Relaxed structures: P-6m2 MoP(0001) on Pnma Zr3N4(100)

4 cells of MoP(0001) on 1 of Zr3N4(100), with [1-210] along [010]; the film is strained by +1.6% and −3.3% in the plane and +0.7% along its normal. The learned potential PET-MAD placed the film on the substrate, for up to three pairs of terminations. DFT then relaxed up to 6 Å on each side of the interface, with the rest of the substrate held and the rest of the film rigid, and the same atoms of each slab alone.

The interface (16 Mo, 40 N, 16 P and 30 Zr atoms), relaxed in r2SCAN+rVV10:
102
Lattice="3.2794 0 0 0 10.8134 0 0 0 50.4" pbc="T T F"
N 2.455 2.874 7.026
Zr 0.815 4.011 7.319
N 2.459 0.193 7.447
N 2.459 5.668 7.958
Zr 0.818 9.987 8.03
Zr 0.816 6.855 8.757
N 2.461 8.454 8.798
Zr 2.457 1.744 8.866
N 0.817 3.204 9.213
N 0.817 0.17 9.896
Zr 2.459 4.372 10.417
N 0.819 5.771 10.428
Zr 2.46 9.453 10.786
N 2.458 2.429 11.36
N 0.821 8.397 11.504
Zr 0.82 1.345 12.08
N 2.46 5.105 12.411
Zr 0.82 6.418 12.453
N 2.46 10.616 12.806
N 2.46 7.728 13.718
Zr 0.82 9.216 13.666
N 0.82 2.321 13.976
Zr 2.46 3.809 14.028
N 0.82 5.21 14.888
Zr 2.46 1.012 15.241
N 0.82 10.511 15.283
Zr 2.46 6.752 15.614
N 2.46 2.964 16.239
N 0.82 7.849 16.338
Zr 0.82 4.061 16.963
N 2.46 0.302 17.293
Zr 0.82 9.802 17.335
N 2.46 5.604 17.689
Zr 0.82 7.004 18.548
N 2.46 8.492 18.601
Zr 2.46 1.597 18.91
N 0.82 3.086 18.858
N 0.82 0.197 19.77
Zr 2.46 4.395 20.124
N 0.82 5.709 20.166
Zr 2.46 9.468 20.496
N 2.46 2.443 21.121
N 0.82 8.371 21.22
Zr 0.82 1.345 21.845
N 2.46 5.105 22.175
Zr 0.82 6.418 22.217
N 2.46 10.616 22.571
Zr 0.82 9.216 23.431
N 2.46 7.728 23.483
N 0.82 2.321 23.74
Zr 2.46 3.809 23.793
N 0.82 5.21 24.652
Zr 2.46 1.012 25.006
N 0.82 10.511 25.048
Zr 2.459 6.752 25.358
N 2.459 2.934 26.079
N 0.819 7.842 26.107
Zr 0.819 4.095 26.744
N 2.459 0.312 27.013
Zr 0.819 9.803 27.066
N 2.458 5.601 27.495
Zr 0.818 6.981 28.303
N 2.458 8.507 28.366
Zr 2.458 1.699 28.53
N 0.819 3.192 28.695
N 0.818 0.313 29.304
Zr 2.459 4.574 29.757
Zr 2.458 9.791 29.98
N 0.819 5.901 30.097
N 0.818 8.96 31.175
Mo 2.456 2.778 32.246
Mo 0.817 5.532 32.187
Mo 0.817 0.095 32.282
Mo 2.457 8.204 32.372
P 0.816 3.665 33.685
P 2.456 0.984 33.769
P 2.457 6.301 33.764
P 0.817 9.114 33.89
Mo 0.816 0.121 35.433
Mo 2.456 2.794 35.405
Mo 0.817 5.474 35.414
Mo 2.456 8.169 35.449
P 2.456 0.979 37.022
P 0.816 3.658 37.007
P 2.456 6.355 37.02
P 0.816 9.079 37.013
Mo 0.816 0.093 38.616
Mo 2.456 2.796 38.616
Mo 0.816 5.5 38.616
Mo 2.456 8.203 38.616
P 2.455 0.974 40.222
P 0.815 3.677 40.222
P 2.455 6.381 40.222
P 0.815 9.084 40.222
Mo 0.815 0.091 41.812
Mo 2.455 2.794 41.812
Mo 0.815 5.497 41.812
Mo 2.455 8.201 41.812
P 2.455 0.968 43.422
P 0.815 3.672 43.422
P 2.455 6.375 43.422
P 0.815 9.078 43.422

The slab of Pnma Zr3N4(100) alone (40 N and 30 Zr atoms), relaxed in r2SCAN+rVV10:
70
Lattice="3.2794 0 0 0 10.8134 0 0 0 38.4" pbc="T T F"
N 2.455 2.874 7.489
Zr 0.815 4.011 7.782
N 2.459 0.193 7.91
N 2.459 5.668 8.421
Zr 0.818 9.987 8.492
Zr 0.816 6.855 9.22
Zr 2.457 1.744 9.329
N 2.461 8.454 9.261
N 0.817 3.204 9.676
N 0.817 0.17 10.359
Zr 2.459 4.372 10.879
N 0.819 5.771 10.891
Zr 2.46 9.453 11.249
N 2.458 2.429 11.823
N 0.821 8.397 11.966
Zr 0.82 1.345 12.543
N 2.46 5.105 12.874
Zr 0.82 6.418 12.915
N 2.46 10.616 13.269
Zr 0.82 9.216 14.129
N 2.46 7.728 14.181
N 0.82 2.321 14.438
Zr 2.46 3.809 14.491
N 0.82 5.21 15.35
Zr 2.46 1.012 15.704
N 0.82 10.511 15.746
Zr 2.46 6.752 16.077
N 2.46 2.964 16.701
N 0.82 7.849 16.801
Zr 0.82 4.061 17.425
N 2.46 0.302 17.756
Zr 0.82 9.802 17.798
N 2.46 5.604 18.151
Zr 0.82 7.004 19.011
N 2.46 8.492 19.064
N 0.82 3.086 19.321
Zr 2.46 1.597 19.373
N 0.82 0.197 20.233
Zr 2.46 4.395 20.587
N 0.82 5.709 20.628
Zr 2.46 9.468 20.959
N 2.46 2.443 21.584
N 0.82 8.371 21.683
Zr 0.82 1.345 22.308
N 2.46 5.105 22.638
Zr 0.82 6.418 22.68
N 2.46 10.616 23.034
N 2.46 7.728 23.946
Zr 0.82 9.216 23.893
N 0.82 2.321 24.203
Zr 2.46 3.809 24.255
N 0.82 5.21 25.115
Zr 2.46 1.012 25.469
N 0.82 10.511 25.511
Zr 2.46 6.797 25.881
N 2.46 2.985 26.453
N 0.82 7.871 26.539
Zr 0.82 4.056 27.148
N 2.46 0.34 27.468
Zr 0.82 9.784 27.527
N 2.46 5.563 28.044
N 2.46 8.588 28.722
Zr 2.46 1.456 29.116
N 0.82 3.057 29.149
Zr 0.82 7.153 29.113
N 0.82 0.244 29.882
Zr 2.46 4.557 29.917
N 0.82 5.592 30.487
Zr 2.46 9.45 30.599
N 0.82 8.319 30.922

The strained slab of P-6m2 MoP(0001) alone (16 Mo and 16 P atoms), relaxed in r2SCAN+rVV10:
32
Lattice="3.2794 0 0 0 10.8134 0 0 0 25.6" pbc="T T F"
Mo 0.815 0.096 7.27
Mo 2.455 2.799 7.27
Mo 0.815 5.503 7.27
Mo 2.455 8.206 7.27
P 2.454 0.95 8.675
P 0.815 3.654 8.675
P 2.454 6.357 8.675
P 0.815 9.06 8.675
Mo 0.815 0.08 10.36
Mo 2.455 2.783 10.36
Mo 0.815 5.486 10.36
Mo 2.455 8.19 10.36
P 2.455 0.955 11.945
P 0.815 3.658 11.945
P 2.455 6.361 11.945
P 0.815 9.064 11.945
Mo 0.815 0.082 13.555
Mo 2.454 2.786 13.555
Mo 0.815 5.489 13.555
Mo 2.454 8.192 13.555
P 2.454 0.963 15.162
P 0.814 3.667 15.162
P 2.454 6.37 15.162
P 0.814 9.073 15.162
Mo 0.813 0.08 16.752
Mo 2.453 2.783 16.752
Mo 0.813 5.487 16.752
Mo 2.453 8.19 16.752
P 2.453 0.958 18.362
P 0.814 3.661 18.362
P 2.453 6.364 18.362
P 0.814 9.068 18.362

The interface (16 Mo, 40 N, 16 P and 30 Zr atoms), relaxed in r2SCAN+rVV10:
102
Lattice="3.2794 0 0 0 10.8134 0 0 0 50.4" pbc="T T F"
N 0.824 2.45 6.857
Zr 2.46 3.729 7.124
N 0.824 5.266 7.831
Zr 2.45 0.949 8.065
N 0.811 10.53 8.078
Zr 2.459 6.614 8.706
N 2.463 2.999 9.102
N 0.821 7.79 9.285
Zr 0.823 4.029 9.924
Zr 0.815 9.835 10.026
N 2.453 0.337 10.154
N 2.46 5.618 10.54
Zr 0.818 7.105 11.484
N 2.459 8.489 11.518
N 0.822 3.067 11.764
Zr 2.461 1.533 11.86
N 0.82 0.197 12.683
Zr 2.46 4.395 13.037
N 0.82 5.709 13.079
Zr 2.46 9.468 13.409
N 2.46 2.443 14.034
N 0.82 8.371 14.133
Zr 0.82 1.345 14.758
N 2.46 5.105 15.089
Zr 0.82 6.418 15.13
N 2.46 10.616 15.484
Zr 0.82 9.216 16.344
N 2.46 7.728 16.396
N 0.82 2.321 16.653
Zr 2.46 3.809 16.706
N 0.82 5.21 17.565
Zr 2.46 1.012 17.919
N 0.82 10.511 17.961
Zr 2.46 6.752 18.292
N 2.46 2.964 18.916
N 0.82 7.849 19.016
Zr 0.82 4.061 19.64
N 2.46 0.302 19.971
Zr 0.82 9.802 20.013
N 2.46 5.604 20.366
Zr 0.82 7.004 21.226
N 2.46 8.492 21.279
N 0.82 3.086 21.536
Zr 2.46 1.597 21.588
N 0.82 0.197 22.448
Zr 2.46 4.395 22.801
N 0.82 5.709 22.843
Zr 2.46 9.468 23.174
N 2.46 2.443 23.799
N 0.82 8.371 23.898
Zr 0.82 1.345 24.523
N 2.46 5.105 24.853
Zr 0.82 6.418 24.895
N 2.46 10.616 25.249
N 2.461 7.747 26.094
Zr 0.823 9.255 26.144
N 0.82 2.33 26.422
Zr 2.458 3.748 26.43
N 0.821 5.203 27.333
N 0.824 10.593 27.778
Zr 2.464 1.062 27.872
Zr 2.461 6.721 27.893
N 0.822 7.924 28.622
N 2.46 3.045 28.652
Zr 0.821 4.073 29.385
Zr 0.825 9.897 29.792
N 2.465 0.392 29.979
N 2.46 5.623 29.992
Zr 0.819 6.899 30.518
N 2.471 8.75 31.175
Mo 2.47 10.678 32.235
Mo 2.465 5.217 32.252
Mo 0.829 2.479 32.356
Mo 0.835 8.269 32.622
P 0.831 0.713 33.848
P 2.469 3.404 33.781
P 0.828 6.133 33.792
P 2.474 8.95 34.158
Mo 0.831 2.564 35.501
Mo 2.47 5.268 35.48
Mo 0.832 7.952 35.593
Mo 2.471 10.787 35.569
P 2.471 3.457 37.104
P 0.831 6.119 37.114
P 2.472 8.887 37.139
P 0.831 0.788 37.154
Mo 0.831 2.591 38.728
Mo 2.471 5.294 38.728
Mo 0.831 7.997 38.728
Mo 2.471 10.701 38.728
P 0.83 0.769 40.335
P 2.47 3.472 40.335
P 0.83 6.175 40.335
P 2.47 8.879 40.335
Mo 0.83 2.588 41.925
Mo 2.47 5.292 41.925
Mo 0.83 7.995 41.925
Mo 2.47 10.698 41.925
P 0.83 0.763 43.535
P 2.47 3.466 43.535
P 0.83 6.17 43.535
P 2.47 8.873 43.535

The slab of Pnma Zr3N4(100) alone (40 N and 30 Zr atoms), relaxed in r2SCAN+rVV10:
70
Lattice="3.2794 0 0 0 10.8134 0 0 0 38.4" pbc="T T F"
N 0.824 2.45 7.091
Zr 2.46 3.729 7.357
N 0.824 5.266 8.064
Zr 2.45 0.949 8.298
N 0.811 10.53 8.311
Zr 2.459 6.614 8.939
N 2.463 2.999 9.335
N 0.821 7.79 9.518
Zr 0.823 4.029 10.158
Zr 0.815 9.835 10.259
N 2.453 0.337 10.387
N 2.46 5.618 10.773
Zr 0.818 7.105 11.717
N 2.459 8.489 11.751
N 0.822 3.067 11.997
Zr 2.461 1.533 12.094
N 0.82 0.197 12.916
Zr 2.46 4.395 13.27
N 0.82 5.709 13.312
Zr 2.46 9.468 13.643
N 2.46 2.443 14.267
N 0.82 8.371 14.367
Zr 0.82 1.345 14.991
N 2.46 5.105 15.322
Zr 0.82 6.418 15.364
N 2.46 10.616 15.717
N 2.46 7.728 16.63
Zr 0.82 9.216 16.577
N 0.82 2.321 16.887
Zr 2.46 3.809 16.939
N 0.82 5.21 17.799
Zr 2.46 1.012 18.152
N 0.82 10.511 18.194
Zr 2.46 6.752 18.525
N 2.46 2.964 19.15
N 0.82 7.849 19.249
Zr 0.82 4.061 19.874
N 2.46 0.302 20.204
Zr 0.82 9.802 20.246
N 2.46 5.604 20.6
Zr 0.82 7.004 21.459
N 2.46 8.492 21.512
Zr 2.46 1.597 21.821
N 0.82 3.086 21.769
N 0.82 0.197 22.681
Zr 2.46 4.395 23.035
N 0.82 5.709 23.077
Zr 2.46 9.468 23.407
N 2.46 2.443 24.032
N 0.82 8.371 24.131
Zr 0.82 1.345 24.756
N 2.46 5.105 25.086
Zr 0.82 6.418 25.128
N 2.46 10.616 25.482
Zr 0.82 9.273 26.343
N 2.459 7.75 26.393
N 0.82 2.329 26.635
Zr 2.46 3.713 26.657
N 0.82 5.212 27.596
N 0.821 10.505 28.009
Zr 2.461 0.997 28.123
Zr 2.458 6.784 28.249
N 2.46 3.024 28.865
N 0.818 7.833 29.038
Zr 0.819 4.198 29.45
N 2.461 0.287 30.084
Zr 0.822 9.885 30.087
N 2.46 5.557 30.289
Zr 0.814 7.082 31.049
N 2.457 8.346 31.305

The interface (16 Mo, 40 N, 16 P and 30 Zr atoms), relaxed in r2SCAN+rVV10:
102
Lattice="3.2794 0 0 0 10.8134 0 0 0 50.4" pbc="T T F"
N 2.456 7.894 6.746
Zr 0.817 8.92 7.218
N 0.836 0.218 7.599
N 0.819 5.283 8.173
Zr 2.474 1.109 8.419
Zr 2.458 6.509 8.42
N 0.817 8.097 9.158
N 2.455 2.812 9.506
Zr 0.815 4.086 9.85
N 2.468 0.166 10.223
Zr 0.829 9.7 10.511
N 2.457 5.658 10.653
Zr 0.816 6.895 11.488
N 2.458 8.456 11.598
Zr 2.46 1.676 11.831
N 0.819 3.135 11.896
N 0.82 0.197 12.747
Zr 2.46 4.395 13.101
N 0.82 5.709 13.143
Zr 2.46 9.468 13.473
N 2.46 2.443 14.098
N 0.82 8.371 14.197
Zr 0.82 1.345 14.822
N 2.46 5.105 15.153
Zr 0.82 6.418 15.195
N 2.46 10.616 15.548
Zr 0.82 9.216 16.408
N 2.46 7.728 16.46
N 0.82 2.321 16.717
Zr 2.46 3.809 16.77
N 0.82 5.21 17.63
Zr 2.46 1.012 17.983
N 0.82 10.511 18.025
Zr 2.46 6.752 18.356
N 2.46 2.964 18.98
N 0.82 7.849 19.08
Zr 0.82 4.061 19.704
N 2.46 0.302 20.035
Zr 0.82 9.802 20.077
N 2.46 5.604 20.431
Zr 0.82 7.004 21.29
N 2.46 8.492 21.343
N 0.82 3.086 21.6
Zr 2.46 1.597 21.652
N 0.82 0.197 22.512
Zr 2.46 4.395 22.866
N 0.82 5.709 22.907
Zr 2.46 9.468 23.238
N 2.46 2.443 23.863
N 0.82 8.371 23.962
Zr 0.82 1.345 24.587
N 2.46 5.105 24.917
Zr 0.82 6.418 24.959
N 2.46 10.616 25.313
N 2.46 7.692 26.177
Zr 0.82 9.155 26.251
N 0.82 2.349 26.44
Zr 2.46 3.846 26.541
N 0.82 5.234 27.376
Zr 2.46 1.022 27.545
N 0.82 10.611 27.818
Zr 2.459 6.803 28.138
N 0.82 8.001 28.492
N 2.46 2.907 28.712
Zr 0.82 4.39 29.466
Zr 0.82 9.577 29.794
N 2.46 5.605 30.118
N 2.459 10.722 30.178
Zr 2.46 1.914 30.608
N 0.82 3.328 31.279
Mo 2.459 4.636 32.258
Mo 0.819 7.192 32.339
Mo 2.459 10.194 32.408
Mo 0.82 1.929 32.758
P 2.459 6.494 33.846
P 0.82 9.119 33.785
P 0.819 3.872 34.068
P 2.459 0.983 34.154
Mo 2.459 4.7 35.619
Mo 0.819 7.337 35.553
Mo 2.459 9.953 35.624
Mo 0.82 1.929 35.702
P 2.459 1.02 37.224
P 0.819 3.774 37.229
P 2.459 6.498 37.21
P 0.819 9.141 37.196
Mo 0.819 1.923 38.816
Mo 2.459 4.626 38.816
Mo 0.819 7.33 38.816
Mo 2.459 10.033 38.816
P 2.458 1.042 40.422
P 0.819 3.745 40.422
P 2.458 6.449 40.422
P 0.819 9.152 40.422
Mo 0.818 1.925 42.012
Mo 2.458 4.629 42.012
Mo 0.818 7.332 42.012
Mo 2.458 10.035 42.012
P 2.458 1.048 43.622
P 0.818 3.751 43.622
P 2.458 6.454 43.622
P 0.818 9.158 43.622

The slab of Pnma Zr3N4(100) alone (40 N and 30 Zr atoms), relaxed in r2SCAN+rVV10:
70
Lattice="3.2794 0 0 0 10.8134 0 0 0 38.4" pbc="T T F"
N 2.456 7.894 6.914
Zr 0.817 8.92 7.385
N 0.836 0.218 7.767
N 0.819 5.283 8.341
Zr 2.474 1.109 8.586
Zr 2.458 6.509 8.588
N 0.817 8.097 9.325
N 2.455 2.812 9.674
Zr 0.815 4.086 10.018
N 2.468 0.166 10.391
Zr 0.829 9.7 10.679
N 2.457 5.658 10.821
Zr 0.816 6.895 11.656
N 2.458 8.456 11.766
Zr 2.46 1.676 11.999
N 0.819 3.135 12.064
N 0.82 0.197 12.915
Zr 2.46 4.395 13.269
N 0.82 5.709 13.311
Zr 2.46 9.468 13.641
N 2.46 2.443 14.266
N 0.82 8.371 14.365
Zr 0.82 1.345 14.99
N 2.46 5.105 15.32
Zr 0.82 6.418 15.362
N 2.46 10.616 15.716
N 2.46 7.728 16.628
Zr 0.82 9.216 16.576
N 0.82 2.321 16.885
Zr 2.46 3.809 16.938
N 0.82 5.21 17.797
Zr 2.46 1.012 18.151
N 0.82 10.511 18.193
Zr 2.46 6.752 18.523
N 2.46 2.964 19.148
N 0.82 7.849 19.247
Zr 0.82 4.061 19.872
N 2.46 0.302 20.203
Zr 0.82 9.802 20.245
N 2.46 5.604 20.598
Zr 0.82 7.004 21.458
N 2.46 8.492 21.51
Zr 2.46 1.597 21.82
N 0.82 3.086 21.768
N 0.82 0.197 22.68
Zr 2.46 4.395 23.033
N 0.82 5.709 23.075
Zr 2.46 9.468 23.406
N 2.46 2.443 24.03
N 0.82 8.371 24.13
Zr 0.82 1.345 24.755
N 2.46 5.105 25.085
Zr 0.82 6.418 25.127
N 2.46 10.616 25.481
N 2.46 7.699 26.345
Zr 0.82 9.142 26.409
N 0.82 2.346 26.635
Zr 2.46 3.914 26.724
N 0.82 5.152 27.547
Zr 2.46 1.1 27.721
N 0.82 10.637 28.004
Zr 2.46 6.719 28.388
N 0.82 7.968 28.761
N 2.46 2.679 29.087
Zr 0.82 4.273 29.84
Zr 0.82 9.692 29.818
N 2.46 5.488 30.042
N 2.46 10.564 30.645
Zr 2.46 1.853 31.005
N 0.82 2.888 31.502
